Relaxed structures: AgGa3As2Se2

In AgGa3As2Se2, one Ga atom in 12 (next to 2 As and 2 Se) was replaced by Al, In or Pb. All runs used one cell of 32 atoms, in which the atoms and the lattice relaxed.

Al substituting for Ga (next to 2 As and 2 Se) in AgGa3As2Se2 (P-4m2), 1 in 12, relaxed in r2SCAN (VASP):
32
Lattice="0 7.9899 0 -7.9881 0 0 3.9941 3.9949 11.9538" pbc="T T T"
Ag -3.985 0.004 0
Ag -0.009 0.004 0
Ag -3.985 3.991 0
Ag -0.009 3.991 0
Se -5.991 3.995 1.738
Se -1.997 3.991 1.736
Se -5.991 7.99 1.738
Se -1.997 7.994 1.736
Al -5.991 1.997 3.097
Ga -1.997 5.992 3.149
Ga -1.997 1.997 3.173
Ga -5.991 5.992 3.171
As -4.015 1.997 4.547
As 0.021 1.997 4.547
As -3.989 5.992 4.565
As -0.005 5.992 4.565
Ga -3.994 3.987 5.976
Ga 0 3.987 5.976
Ga -3.994 7.998 5.976
Ga 0 7.998 5.976
As -1.997 3.992 7.394
As 1.997 3.994 7.397
As -1.997 7.993 7.394
As 1.997 7.991 7.397
Ga -1.997 5.992 8.796
Ga 1.997 5.992 8.802
Ga -1.997 9.987 8.805
Ga 1.997 9.987 8.806
Se -3.992 5.992 10.222
Se -0.002 5.992 10.222
Se -3.994 9.987 10.228
Se 0 9.987 10.228

Al substituting for Ga (next to 2 As and 2 Se) in AgGa3As2Se2 (P-4m2), 1 in 12, relaxed in PBEsol (VASP):
32
Lattice="0 7.9927 0 -7.9952 0 0 3.9976 3.9964 11.8011" pbc="T T T"
Ag -3.989 0.003 0
Ag -0.008 0.003 0
Ag -3.989 3.993 0
Ag -0.008 3.993 0
Se -5.996 4.002 1.66
Se -1.999 3.992 1.662
Se -5.996 7.987 1.66
Se -1.999 7.997 1.662
Al -5.996 1.998 3.025
Ga -1.999 1.998 3.101
Ga -5.996 5.995 3.102
Ga -1.999 5.995 3.078
As -4.016 1.998 4.475
As 0.018 1.998 4.475
As -3.992 5.995 4.492
As -0.006 5.995 4.492
Ga -3.998 3.989 5.9
Ga 0 3.989 5.9
Ga -3.998 8 5.9
Ga 0 8 5.9
As -1.999 3.994 7.315
As 1.999 3.996 7.317
As -1.999 7.995 7.315
As 1.999 7.993 7.317
Ga -1.999 5.995 8.716
Ga 1.999 5.995 8.721
Ga -1.999 9.991 8.724
Ga 1.999 9.991 8.723
Se -3.996 5.995 10.143
Se -0.002 5.995 10.143
Se -3.998 9.991 10.148
Se 0 9.991 10.148

In substituting for Ga (next to 2 As and 2 Se) in AgGa3As2Se2 (P-4m2), 1 in 12, relaxed in r2SCAN (VASP):
32
Lattice="0 8.0407 0 -8.035 0 0 4.0175 4.0203 11.9855" pbc="T T T"
Se -6.026 4.146 1.59
Se -6.026 7.914 1.59
Se -2.009 4.011 1.788
Se -2.009 8.05 1.788
In -6.026 2.01 3.075
Ga -6.026 6.031 3.121
Ga -2.009 2.01 3.219
Ga -2.009 6.031 3.191
As -4.031 6.031 4.568
As 0.013 6.031 4.568
As -3.961 2.01 4.654
As -0.057 2.01 4.654
Ga -4.007 4.044 6.018
Ga -0.01 4.044 6.018
Ga -4.007 8.017 6.018
Ga -0.01 8.017 6.018
As -2.009 4.048 7.447
As 2.009 4.034 7.416
As -2.009 8.013 7.447
As 2.009 8.027 7.416
Ga 2.009 6.031 8.84
Ga -2.009 10.051 8.809
Ga 2.009 10.051 8.789
Ga -2.009 6.031 8.881
Se -4.032 10.051 10.21
Se 0.015 10.051 10.21
Se -4.033 6.031 10.279
Se 0.016 6.031 10.279
Ag 0.096 8.074 11.959
Ag 3.922 8.074 11.959
Ag 0.096 12.028 11.959
Ag 3.922 12.028 11.959

In substituting for Ga (next to 2 As and 2 Se) in AgGa3As2Se2 (P-4m2), 1 in 12, relaxed in PBEsol (VASP):
32
Lattice="0 8.0422 0 -8.0388 0 0 4.0194 4.0211 11.8327" pbc="T T T"
Se -6.029 4.144 1.525
Se -6.029 7.92 1.525
Se -2.01 4.013 1.704
Se -2.01 8.051 1.704
In -6.029 2.011 3.016
Ga -2.01 2.011 3.136
Ga -6.029 6.032 3.057
Ga -2.01 6.032 3.112
As -4.03 6.032 4.492
As 0.011 6.032 4.492
As -3.958 2.011 4.58
As -0.061 2.011 4.58
Ga -4.008 4.046 5.942
Ga -0.012 4.046 5.942
Ga -4.008 8.017 5.942
Ga -0.012 8.017 5.942
As 2.01 4.035 7.335
As 2.01 8.028 7.335
As -2.01 4.048 7.369
As -2.01 8.016 7.369
Ga -2.01 10.053 8.731
Ga 2.01 10.053 8.706
Ga -2.01 6.032 8.799
Ga 2.01 6.032 8.758
Se -4.036 10.053 10.133
Se 0.016 10.053 10.133
Se -4.035 6.032 10.201
Se 0.016 6.032 10.201
Ag 0.078 8.071 11.807
Ag 3.941 8.071 11.807
Ag 0.078 12.035 11.807
Ag 3.941 12.035 11.807

Pb substituting for Ga (next to 2 As and 2 Se) in AgGa3As2Se2 (P-4m2), 1 in 12, relaxed in r2SCAN (VASP):
32
Lattice="0 8.1222 0 -8.0366 0 0 4.0183 4.0611 11.9983" pbc="T T T"
Se -6.027 4.405 1.437
Se -6.027 7.779 1.437
Se -2.009 4.038 1.848
Se -2.009 8.146 1.848
Pb -6.027 2.031 2.854
Ga -6.027 6.092 3.145
Ga -2.009 6.092 3.216
Ga -2.009 2.031 3.294
As -4.031 6.092 4.592
As 0.013 6.092 4.592
As -3.965 2.031 4.711
As -0.053 2.031 4.711
Ga -4.006 4.094 6.047
Ga -0.012 4.094 6.047
Ga -4.006 8.089 6.047
Ga -0.012 8.089 6.047
As 2.009 4.087 7.439
As 2.009 8.096 7.439
As -2.009 4.099 7.485
As -2.009 8.084 7.485
Ga -2.009 10.153 8.82
Ga 2.009 10.153 8.772
Ga -2.009 6.092 8.924
Ga 2.009 6.092 8.869
Se -4.051 10.153 10.204
Se 0.032 10.153 10.204
Se -4.044 6.092 10.323
Se 0.026 6.092 10.323
Ag 0.175 8.17 11.952
Ag 3.843 8.17 11.952
Ag 0.175 12.136 11.952
Ag 3.843 12.136 11.952

Pb substituting for Ga (next to 2 As and 2 Se) in AgGa3As2Se2 (P-4m2), 1 in 12, relaxed in PBEsol (VASP):
32
Lattice="0 8.1154 0 -8.0383 0 0 4.0191 4.0577 11.8424" pbc="T T T"
Se -6.029 4.414 1.391
Se -6.029 7.759 1.391
Se -2.01 4.034 1.753
Se -2.01 8.139 1.753
Pb -6.029 2.029 2.778
Ga -6.029 6.087 3.121
Ga -2.01 6.087 3.121
Ga -2.01 2.029 3.205
As -4.016 6.087 4.523
As -0.003 6.087 4.523
As -3.971 2.029 4.623
As -0.048 2.029 4.623
Ga -4.007 4.087 5.967
Ga -0.012 4.087 5.967
Ga -4.007 8.086 5.967
Ga -0.012 8.086 5.967
As -2.01 4.089 7.401
As 2.01 4.083 7.356
As -2.01 8.084 7.401
As 2.01 8.09 7.356
Ga -2.01 10.144 8.745
Ga 2.01 10.144 8.689
Ga -2.01 6.087 8.831
Ga 2.01 6.087 8.784
Se -4.054 10.144 10.128
Se 0.035 10.144 10.128
Se -4.041 6.087 10.237
Se 0.022 6.087 10.237
Ag 0.14 8.153 11.799
Ag 3.879 8.153 11.799
Ag 0.14 12.135 11.799
Ag 3.879 12.135 11.799
